Relaxed structures from a DFT study of these cases:
- RuO4 adsorbed on amorphous HfO2 with 6.7 F per nm²
- the reaction F* + RuO4 → RuO4F* (bound by one of its O in the place of that F) on amorphous HfO2 with 6.7 F per nm²

They can include metastable forms and reference structures, such as a clean host or a free molecule. Learned potentials proposed many of the starting structures, and made any amorphous part.

A slab (F8H6Hf28O59Ru), relaxed in r2SCAN+rVV10 with the first 49 atoms held:
102
Lattice="11.0452 0 0 -0.3012 10.8186 0 0 0 30" pbc="T T F"
H 3.936 6.808 6
O 4.146 7.474 6.655
H 0.503 1.544 7.021
H 2.618 3.776 7.006
O 1.034 0.885 7.479
O 1.971 3.436 7.627
H 6.892 8.544 7.691
O 1.544 9.102 7.87
O 9.528 8.735 8.066
Hf 3.057 7.979 8.209
H 4.377 10.627 8.22
O 2.018 6.307 8.3
O 4.565 9.685 8.312
O 6.901 8.256 8.61
Hf -0.088 9.996 8.558
O 10.165 4.413 8.75
Hf 2.333 1.742 8.914
O 4.261 1.958 8.916
Hf 1.026 4.792 8.981
H 6.879 6.044 8.958
O 9.872 0.572 9.287
O 6.962 5.309 9.578
O 7.57 2.533 9.751
Hf 8.725 8.243 9.782
O 1.72 0.124 9.932
Hf 5.617 9.168 10.042
O 1.548 3.061 10.13
Hf 8.717 4.309 10.109
O 3.958 7.954 10.117
Hf 5.618 2.347 10.356
O 9.403 6.454 10.39
O 10.53 9.066 10.431
O 5.564 0.263 10.567
Hf 8.797 1.012 10.78
O 7.66 9.826 10.836
O 0.983 5.385 10.872
O 5.046 4.194 10.951
O 6.887 7.56 10.973
O 9.74 2.813 11.216
Hf 6.206 5.764 11.69
O 1.466 8.172 11.661
Hf 0.732 10.249 11.7
Hf -0.152 6.857 11.828
Hf 0.517 3.438 11.92
O 7.726 4.499 11.956
O 4.279 2.08 12.061
O 6.846 1.814 12.203
Hf 3.387 7.977 12.179
O 5.192 9.052 12.168
O 9.966 0.183 12.255
O 0.987 1.505 12.353
O 4.185 6.148 12.361
O 10.292 5.046 12.611
O 2.784 10.198 12.583
Hf 5.149 0.308 12.656
Hf 7.389 8.711 12.737
Hf 4.025 3.968 12.796
O 9.414 8.123 12.798
O 2.038 4.126 13.182
O 6.862 6.838 13.388
O 6.695 10.453 13.519
Hf 7.377 3.163 13.625
O 5.765 4.373 13.653
O 0.429 9.904 13.724
O 0.395 6.865 13.932
Hf 10.745 1.076 13.989
O -0.045 3.157 14.249
O 2.965 8.103 14.232
O 8.807 1.784 14.286
O 3.77 2.776 14.526
O 4.435 0.156 14.571
Hf 10.282 5.133 14.594
O 8.293 4.74 14.762
Hf 10.138 8.611 14.75
Hf 2.224 10.122 14.762
O 7.907 8.674 14.885
O 1.542 1.204 15.03
O 6.428 1.831 15.135
Hf 1.898 3.342 15.121
Hf 7.856 0.186 15.195
Hf 7.5 6.622 15.245
O 9.566 10.519 15.341
O 3.287 5.229 15.377
Hf 1.891 6.873 15.402
O 9.49 6.825 15.621
F 5.479 7.179 15.716
O 0.827 5.041 15.847
Hf 4.558 1.664 15.926
O 0.95 8.633 15.865
F 3.317 0.046 16.649
F 5.217 3.67 16.628
Hf 4.625 5.596 16.761
F 6.488 10.411 16.787
F 2.854 2.712 16.874
F 6.78 5.67 16.952
F 3.159 7.125 17.051
O 8.267 1.604 17.252
O 5.536 1.47 18.003
Ru 7.165 1.354 18.527
F 4.255 5.324 18.602
O 7.164 10.754 19.36
O 7.401 2.606 19.607

A slab (F8H6Hf28O59Ru), relaxed in r2SCAN+rVV10 with the first 49 atoms held:
102
Lattice="11.0452 0 0 -0.3012 10.8186 0 0 0 30" pbc="T T F"
H 3.936 6.808 6
O 4.146 7.474 6.655
H 0.503 1.544 7.021
H 2.618 3.776 7.006
O 1.034 0.885 7.479
O 1.971 3.436 7.627
H 6.892 8.544 7.691
O 1.544 9.102 7.87
O 9.528 8.735 8.066
Hf 3.057 7.979 8.209
H 4.377 10.627 8.22
O 2.018 6.307 8.3
O 4.565 9.685 8.312
O 6.901 8.256 8.61
Hf -0.088 9.996 8.558
O 10.165 4.413 8.75
Hf 2.333 1.742 8.914
O 4.261 1.958 8.916
Hf 1.026 4.792 8.981
H 6.879 6.044 8.958
O 9.872 0.572 9.287
O 6.962 5.309 9.578
O 7.57 2.533 9.751
Hf 8.725 8.243 9.782
O 1.72 0.124 9.932
Hf 5.617 9.168 10.042
O 1.548 3.061 10.13
Hf 8.717 4.309 10.109
O 3.958 7.954 10.117
Hf 5.618 2.347 10.356
O 9.403 6.454 10.39
O 10.53 9.066 10.431
O 5.564 0.263 10.567
Hf 8.797 1.012 10.78
O 7.66 9.826 10.836
O 0.983 5.385 10.872
O 5.046 4.194 10.951
O 6.887 7.56 10.973
O 9.74 2.813 11.216
Hf 6.206 5.764 11.69
O 1.466 8.172 11.661
Hf 0.732 10.249 11.7
Hf -0.152 6.857 11.828
Hf 0.517 3.438 11.92
O 7.726 4.499 11.956
O 4.279 2.08 12.061
O 6.846 1.814 12.203
Hf 3.387 7.977 12.179
O 5.192 9.052 12.168
O 9.965 0.182 12.255
O 0.986 1.502 12.353
O 4.185 6.147 12.361
O 10.293 5.046 12.611
O 2.784 10.198 12.582
Hf 5.149 0.309 12.655
Hf 7.389 8.711 12.737
Hf 4.025 3.967 12.797
O 9.414 8.122 12.798
O 2.039 4.123 13.181
O 6.863 6.838 13.388
O 6.697 10.454 13.517
Hf 7.378 3.162 13.625
O 5.765 4.373 13.654
O 0.429 9.904 13.725
O 0.395 6.864 13.931
Hf 10.745 1.074 13.991
O -0.045 3.156 14.247
O 2.965 8.102 14.232
O 8.808 1.782 14.287
O 3.771 2.775 14.527
O 4.435 0.158 14.569
Hf 10.283 5.132 14.593
O 8.293 4.739 14.762
Hf 10.138 8.61 14.75
Hf 2.224 10.122 14.762
O 7.906 8.673 14.886
O 1.541 1.203 15.03
O 6.43 1.833 15.134
Hf 1.898 3.341 15.121
Hf 7.854 0.185 15.194
Hf 7.5 6.621 15.245
O 9.566 10.517 15.34
O 3.287 5.227 15.376
Hf 1.891 6.872 15.401
O 9.49 6.824 15.62
F 5.479 7.177 15.714
O 0.827 5.04 15.846
Hf 4.561 1.663 15.926
O 0.95 8.632 15.865
F 3.319 0.045 16.648
F 5.216 3.669 16.629
Hf 4.625 5.595 16.76
F 6.447 10.41 16.765
F 2.855 2.71 16.874
F 6.78 5.67 16.951
F 3.159 7.125 17.05
O 8.274 1.553 17.261
O 5.536 1.472 18.01
Ru 7.162 1.302 18.529
F 4.254 5.326 18.602
O 7.124 10.679 19.336
O 7.429 2.526 19.634

A slab (F8H6Hf28O59Ru), relaxed in r2SCAN+rVV10 with the first 49 atoms held:
102
Lattice="11.0452 0 0 -0.3012 10.8186 0 0 0 30" pbc="T T F"
H 3.936 6.808 6
O 4.146 7.474 6.655
H 0.503 1.544 7.021
H 2.618 3.776 7.006
O 1.034 0.885 7.479
O 1.971 3.436 7.627
H 6.892 8.544 7.691
O 1.544 9.102 7.87
O 9.528 8.735 8.066
Hf 3.057 7.979 8.209
H 4.377 10.627 8.22
O 2.018 6.307 8.3
O 4.565 9.685 8.312
O 6.901 8.256 8.61
Hf -0.088 9.996 8.558
O 10.165 4.413 8.75
Hf 2.333 1.742 8.914
O 4.261 1.958 8.916
Hf 1.026 4.792 8.981
H 6.879 6.044 8.958
O 9.872 0.572 9.287
O 6.962 5.309 9.578
O 7.57 2.533 9.751
Hf 8.725 8.243 9.782
O 1.72 0.124 9.932
Hf 5.617 9.168 10.042
O 1.548 3.061 10.13
Hf 8.717 4.309 10.109
O 3.958 7.954 10.117
Hf 5.618 2.347 10.356
O 9.403 6.454 10.39
O 10.53 9.066 10.431
O 5.564 0.263 10.567
Hf 8.797 1.012 10.78
O 7.66 9.826 10.836
O 0.983 5.385 10.872
O 5.046 4.194 10.951
O 6.887 7.56 10.973
O 9.74 2.813 11.216
Hf 6.206 5.764 11.69
O 1.466 8.172 11.661
Hf 0.732 10.249 11.7
Hf -0.152 6.857 11.828
Hf 0.517 3.438 11.92
O 7.726 4.499 11.956
O 4.279 2.08 12.061
O 6.846 1.814 12.203
Hf 3.387 7.977 12.179
O 5.192 9.052 12.168
O 9.96 0.186 12.259
O 0.991 1.503 12.345
O 4.186 6.147 12.361
O 10.289 5.046 12.607
O 2.792 10.199 12.587
Hf 5.145 0.305 12.661
Hf 7.383 8.714 12.739
Hf 4.021 3.97 12.79
O 9.41 8.123 12.802
O 2.037 4.134 13.178
O 6.861 6.84 13.388
O 6.674 10.442 13.534
Hf 7.372 3.162 13.628
O 5.763 4.368 13.656
O 0.432 9.899 13.718
O 0.393 6.863 13.928
Hf 10.756 1.078 13.985
O -0.043 3.159 14.237
O 2.965 8.098 14.232
O 8.817 1.793 14.318
O 3.767 2.79 14.52
O 4.442 0.15 14.595
Hf 10.277 5.134 14.588
O 8.289 4.741 14.756
Hf 10.137 8.61 14.751
Hf 2.22 10.114 14.76
O 7.898 8.679 14.897
O 1.548 1.205 15.018
O 6.435 1.831 15.149
Hf 1.895 3.345 15.119
Hf 7.88 0.195 15.191
Hf 7.495 6.621 15.244
O 9.583 10.52 15.323
O 3.285 5.219 15.393
Hf 1.889 6.865 15.399
O 9.485 6.823 15.615
F 5.462 7.156 15.7
O 0.82 5.04 15.842
Hf 4.571 1.69 15.917
O 0.947 8.625 15.861
F 5.195 3.644 16.695
F 2.965 10.811 16.65
Hf 4.624 5.586 16.779
F 2.833 2.704 16.867
F 6.771 5.668 16.947
F 6.994 10.681 17.037
F 3.139 7.113 17.057
O 4.978 9.113 17.769
O 5.215 1.151 18
F 4.268 5.384 18.631
Ru 4.968 10.436 18.793
O 3.609 10.322 19.758
O 6.295 10.38 19.809

A slab (F8H6Hf28O59Ru), relaxed in r2SCAN+rVV10 with the first 49 atoms held:
102
Lattice="11.0452 0 0 -0.3012 10.8186 0 0 0 30" pbc="T T F"
H 3.936 6.808 6
O 4.146 7.474 6.655
H 0.503 1.544 7.021
H 2.618 3.776 7.006
O 1.034 0.885 7.479
O 1.971 3.436 7.627
H 6.892 8.544 7.691
O 1.544 9.102 7.87
O 9.528 8.735 8.066
Hf 3.057 7.979 8.209
H 4.377 10.627 8.22
O 2.018 6.307 8.3
O 4.565 9.685 8.312
O 6.901 8.256 8.61
Hf -0.088 9.996 8.558
O 10.165 4.413 8.75
Hf 2.333 1.742 8.914
O 4.261 1.958 8.916
Hf 1.026 4.792 8.981
H 6.879 6.044 8.958
O 9.872 0.572 9.287
O 6.962 5.309 9.578
O 7.57 2.533 9.751
Hf 8.725 8.243 9.782
O 1.72 0.124 9.932
Hf 5.617 9.168 10.042
O 1.548 3.061 10.13
Hf 8.717 4.309 10.109
O 3.958 7.954 10.117
Hf 5.618 2.347 10.356
O 9.403 6.454 10.39
O 10.53 9.066 10.431
O 5.564 0.263 10.567
Hf 8.797 1.012 10.78
O 7.66 9.826 10.836
O 0.983 5.385 10.872
O 5.046 4.194 10.951
O 6.887 7.56 10.973
O 9.74 2.813 11.216
Hf 6.206 5.764 11.69
O 1.466 8.172 11.661
Hf 0.732 10.249 11.7
Hf -0.152 6.857 11.828
Hf 0.517 3.438 11.92
O 7.726 4.499 11.956
O 4.279 2.08 12.061
O 6.846 1.814 12.203
Hf 3.387 7.977 12.179
O 5.192 9.052 12.168
O 9.951 0.18 12.261
O 0.976 1.495 12.349
O 4.173 6.142 12.357
O 10.31 5.038 12.629
O 2.767 10.186 12.579
Hf 5.176 0.324 12.652
Hf 4.03 3.957 12.819
O 9.403 8.115 12.827
Hf 7.386 8.721 12.756
O 2.042 4.08 13.204
O 6.838 6.859 13.39
Hf 7.386 3.19 13.595
O 5.772 4.405 13.648
O 6.707 10.468 13.556
O 0.411 9.884 13.728
O 0.405 6.847 13.945
Hf 10.739 1.054 13.985
O 2.985 8.082 14.235
O 8.808 1.79 14.297
O -0.042 3.134 14.278
O 4.436 0.13 14.536
O 3.806 2.729 14.546
Hf 10.3 5.126 14.625
O 8.291 4.771 14.685
Hf 2.235 10.097 14.743
Hf 10.126 8.607 14.775
O 7.873 8.662 14.935
O 1.565 1.162 14.99
O 6.425 1.936 14.997
Hf 1.925 3.281 15.15
Hf 7.796 0.287 15.237
Hf 7.489 6.613 15.238
O 9.525 10.521 15.349
O 3.327 5.154 15.382
Hf 1.92 6.853 15.407
O 9.487 6.816 15.631
F 5.479 7.116 15.782
Hf 4.644 1.587 15.922
O 0.876 5.021 15.857
O 0.96 8.602 15.867
F 3.041 10.812 16.63
F 6.283 0.132 16.666
F 5.247 3.507 16.798
Hf 4.65 5.479 16.78
F 2.924 2.611 16.878
F 6.795 5.548 16.908
O 9.467 4.199 16.979
O 8.587 1.557 17.145
O 0.24 2.198 17.104
F 3.182 7.039 17.059
Ru 9.767 2.683 17.66
F 4.242 5.266 18.619
O 9.754 2.787 19.33

A slab (F8H6Hf28O59Ru), relaxed in r2SCAN+rVV10 with the first 49 atoms held:
102
Lattice="11.0452 0 0 -0.3012 10.8186 0 0 0 30" pbc="T T F"
H 3.936 6.808 6
O 4.146 7.474 6.655
H 0.503 1.544 7.021
H 2.618 3.776 7.006
O 1.034 0.885 7.479
O 1.971 3.436 7.627
H 6.892 8.544 7.691
O 1.544 9.102 7.87
O 9.528 8.735 8.066
Hf 3.057 7.979 8.209
H 4.377 10.627 8.22
O 2.018 6.307 8.3
O 4.565 9.685 8.312
O 6.901 8.256 8.61
Hf -0.088 9.996 8.558
O 10.165 4.413 8.75
Hf 2.333 1.742 8.914
O 4.261 1.958 8.916
Hf 1.026 4.792 8.981
H 6.879 6.044 8.958
O 9.872 0.572 9.287
O 6.962 5.309 9.578
O 7.57 2.533 9.751
Hf 8.725 8.243 9.782
O 1.72 0.124 9.932
Hf 5.617 9.168 10.042
O 1.548 3.061 10.13
Hf 8.717 4.309 10.109
O 3.958 7.954 10.117
Hf 5.618 2.347 10.356
O 9.403 6.454 10.39
O 10.53 9.066 10.431
O 5.564 0.263 10.567
Hf 8.797 1.012 10.78
O 7.66 9.826 10.836
O 0.983 5.385 10.872
O 5.046 4.194 10.951
O 6.887 7.56 10.973
O 9.74 2.813 11.216
Hf 6.206 5.764 11.69
O 1.466 8.172 11.661
Hf 0.732 10.249 11.7
Hf -0.152 6.857 11.828
Hf 0.517 3.438 11.92
O 7.726 4.499 11.956
O 4.279 2.08 12.061
O 6.846 1.814 12.203
Hf 3.387 7.977 12.179
O 5.192 9.052 12.168
O 9.948 0.182 12.255
O 0.986 1.488 12.338
O 4.186 6.149 12.36
Hf 5.168 0.324 12.647
O 10.295 5.051 12.599
O 2.773 10.19 12.585
Hf 7.402 8.703 12.744
Hf 4.039 3.961 12.806
O 9.411 8.121 12.834
O 2.06 4.095 13.182
O 6.886 6.832 13.373
O 6.707 10.456 13.522
Hf 7.386 3.19 13.601
O 5.773 4.415 13.658
O 0.403 9.884 13.736
Hf 10.727 1.064 13.975
O 0.418 6.851 13.976
O -0.043 3.13 14.19
O 2.916 8.075 14.248
O 8.792 1.797 14.318
O 4.451 0.137 14.545
O 3.809 2.746 14.541
Hf 10.306 5.118 14.58
Hf 2.24 10.104 14.735
O 8.317 4.716 14.751
Hf 10.094 8.634 14.813
O 7.869 8.654 14.927
O 1.524 1.174 15.025
O 6.41 1.93 14.982
Hf 1.915 3.267 15.109
Hf 7.774 0.265 15.182
Hf 7.508 6.583 15.229
O 9.487 10.556 15.316
O 3.29 5.186 15.43
Hf 1.896 6.81 15.484
O 9.495 6.787 15.597
F 5.512 7.097 15.692
O 0.844 4.942 15.813
Hf 4.638 1.617 15.921
O 0.969 8.693 15.906
F 3.37 0.025 16.631
F 6.413 0.2 16.729
F 5.226 3.532 16.796
Hf 4.668 5.522 16.776
F 2.88 2.624 16.858
F 6.804 5.584 16.932
F 3.354 7.185 16.975
O 9.857 8.83 17.335
O 0.857 6.845 17.628
Ru 0.21 8.338 18.185
O 1.331 9.562 18.4
F 4.214 5.345 18.605
O 10.693 7.978 19.724

A slab (F8H6Hf28O59Ru), relaxed in r2SCAN+rVV10 with the first 49 atoms held:
102
Lattice="11.0452 0 0 -0.3012 10.8186 0 0 0 30" pbc="T T F"
H 3.936 6.808 6
O 4.146 7.474 6.655
H 0.503 1.544 7.021
H 2.618 3.776 7.006
O 1.034 0.885 7.479
O 1.971 3.436 7.627
H 6.892 8.544 7.691
O 1.544 9.102 7.87
O 9.528 8.735 8.066
Hf 3.057 7.979 8.209
H 4.377 10.627 8.22
O 2.018 6.307 8.3
O 4.565 9.685 8.312
O 6.901 8.256 8.61
Hf -0.088 9.996 8.558
O 10.165 4.413 8.75
Hf 2.333 1.742 8.914
O 4.261 1.958 8.916
Hf 1.026 4.792 8.981
H 6.879 6.044 8.958
O 9.872 0.572 9.287
O 6.962 5.309 9.578
O 7.57 2.533 9.751
Hf 8.725 8.243 9.782
O 1.72 0.124 9.932
Hf 5.617 9.168 10.042
O 1.548 3.061 10.13
Hf 8.717 4.309 10.109
O 3.958 7.954 10.117
Hf 5.618 2.347 10.356
O 9.403 6.454 10.39
O 10.53 9.066 10.431
O 5.564 0.263 10.567
Hf 8.797 1.012 10.78
O 7.66 9.826 10.836
O 0.983 5.385 10.872
O 5.046 4.194 10.951
O 6.887 7.56 10.973
O 9.74 2.813 11.216
Hf 6.206 5.764 11.69
O 1.466 8.172 11.661
Hf 0.732 10.249 11.7
Hf -0.152 6.857 11.828
Hf 0.517 3.438 11.92
O 7.726 4.499 11.956
O 4.279 2.08 12.061
O 6.846 1.814 12.203
Hf 3.387 7.977 12.179
O 5.192 9.052 12.168
O 9.938 0.185 12.271
O 0.972 1.493 12.351
O 4.183 6.146 12.356
O 10.303 5.042 12.618
O 2.769 10.193 12.584
Hf 5.158 0.324 12.652
Hf 7.389 8.708 12.743
Hf 4.041 3.963 12.813
O 9.403 8.118 12.819
O 2.056 4.084 13.179
O 6.85 6.845 13.39
O 6.704 10.46 13.519
Hf 7.389 3.183 13.605
O 5.778 4.402 13.656
O 0.408 9.897 13.726
O 0.397 6.857 13.948
Hf 10.731 1.061 13.998
O -0.042 3.139 14.246
O 2.963 8.079 14.238
O 8.798 1.785 14.341
O 3.807 2.722 14.537
O 4.449 0.11 14.554
Hf 10.302 5.116 14.604
O 8.308 4.757 14.72
Hf 10.126 8.62 14.767
Hf 2.225 10.105 14.754
O 7.866 8.665 14.92
O 1.534 1.173 15.026
O 6.408 1.91 14.977
Hf 1.929 3.284 15.114
Hf 7.784 0.24 15.188
Hf 7.491 6.607 15.241
O 3.334 5.172 15.368
Hf 1.902 6.863 15.44
O 9.51 10.519 15.357
O 9.496 6.825 15.633
O 0.894 5.01 15.802
F 5.503 7.129 15.792
Hf 4.639 1.601 15.918
O 0.958 8.643 15.857
F 3.355 0.022 16.643
F 6.425 0.181 16.728
F 5.221 3.497 16.796
Hf 4.646 5.485 16.772
F 2.871 2.64 16.862
F 6.784 5.508 16.881
F 3.218 7.073 17.043
O 9.723 4.602 17.384
O 0.418 6.67 17.919
Ru 10.04 5.908 18.416
O 8.754 6.998 18.414
F 4.196 5.255 18.599
O 10.257 5.326 19.972

A slab (F8H6Hf28O59Ru), relaxed in r2SCAN+rVV10 with the first 49 atoms held:
102
Lattice="11.0452 0 0 -0.3012 10.8186 0 0 0 30" pbc="T T F"
H 3.936 6.808 6
O 4.147 7.473 6.655
H 0.503 1.544 7.021
H 2.618 3.776 7.005
O 1.034 0.885 7.479
O 1.971 3.436 7.627
H 6.892 8.544 7.691
O 1.544 9.102 7.87
O 9.528 8.735 8.066
Hf 3.057 7.979 8.209
H 4.377 10.627 8.22
O 2.018 6.307 8.3
O 4.565 9.685 8.312
O 6.901 8.257 8.61
Hf -0.088 9.996 8.559
O 10.165 4.413 8.75
Hf 2.333 1.742 8.914
O 4.261 1.958 8.916
Hf 1.026 4.792 8.981
H 6.879 6.044 8.958
O 9.872 0.572 9.287
O 6.962 5.309 9.578
O 7.571 2.533 9.751
Hf 8.725 8.243 9.782
O 1.72 0.124 9.932
Hf 5.617 9.168 10.042
O 1.548 3.061 10.13
Hf 8.717 4.309 10.109
O 3.958 7.954 10.117
Hf 5.618 2.347 10.356
O 9.403 6.454 10.389
O 10.53 9.066 10.431
O 5.564 0.263 10.567
Hf 8.797 1.012 10.78
O 7.66 9.826 10.836
O 0.983 5.385 10.872
O 5.046 4.194 10.951
O 6.887 7.56 10.973
O 9.74 2.813 11.216
Hf 6.206 5.764 11.69
O 1.466 8.172 11.661
Hf 0.733 10.249 11.7
Hf -0.152 6.857 11.828
Hf 0.517 3.438 11.92
O 7.726 4.499 11.956
O 4.279 2.079 12.061
O 6.846 1.814 12.203
Hf 3.387 7.977 12.179
O 5.192 9.052 12.168
O 9.966 0.183 12.255
O 0.988 1.505 12.352
O 4.185 6.147 12.361
O 10.292 5.046 12.612
O 2.785 10.198 12.582
Hf 5.149 0.308 12.655
Hf 7.389 8.711 12.737
Hf 4.025 3.968 12.796
O 9.414 8.123 12.798
O 2.038 4.126 13.182
O 6.862 6.838 13.389
O 6.696 10.453 13.518
Hf 7.378 3.163 13.624
O 5.765 4.372 13.653
O 0.43 9.905 13.724
O 0.395 6.865 13.932
Hf 10.745 1.077 13.989
O -0.045 3.158 14.249
O 2.965 8.103 14.232
O 8.808 1.784 14.285
O 3.771 2.778 14.527
O 4.435 0.155 14.571
Hf 10.282 5.134 14.594
Hf 10.138 8.611 14.75
O 8.293 4.74 14.762
Hf 2.224 10.122 14.763
O 7.908 8.674 14.884
O 1.542 1.205 15.031
O 6.428 1.83 15.134
Hf 1.898 3.342 15.122
Hf 7.857 0.185 15.194
Hf 7.5 6.622 15.245
O 9.567 10.519 15.341
O 3.288 5.229 15.377
Hf 1.891 6.873 15.402
O 9.49 6.826 15.621
F 5.48 7.179 15.717
O 0.827 5.041 15.847
Hf 4.559 1.664 15.926
O 0.951 8.633 15.865
F 3.316 0.046 16.649
F 5.217 3.67 16.627
Hf 4.625 5.596 16.761
F 6.496 10.408 16.79
F 2.854 2.713 16.875
F 6.78 5.669 16.951
F 3.159 7.126 17.051
O 8.268 1.607 17.246
O 5.539 1.468 18.001
Ru 7.169 1.356 18.523
F 4.256 5.324 18.602
O 7.173 10.76 19.362
O 7.403 2.613 19.599
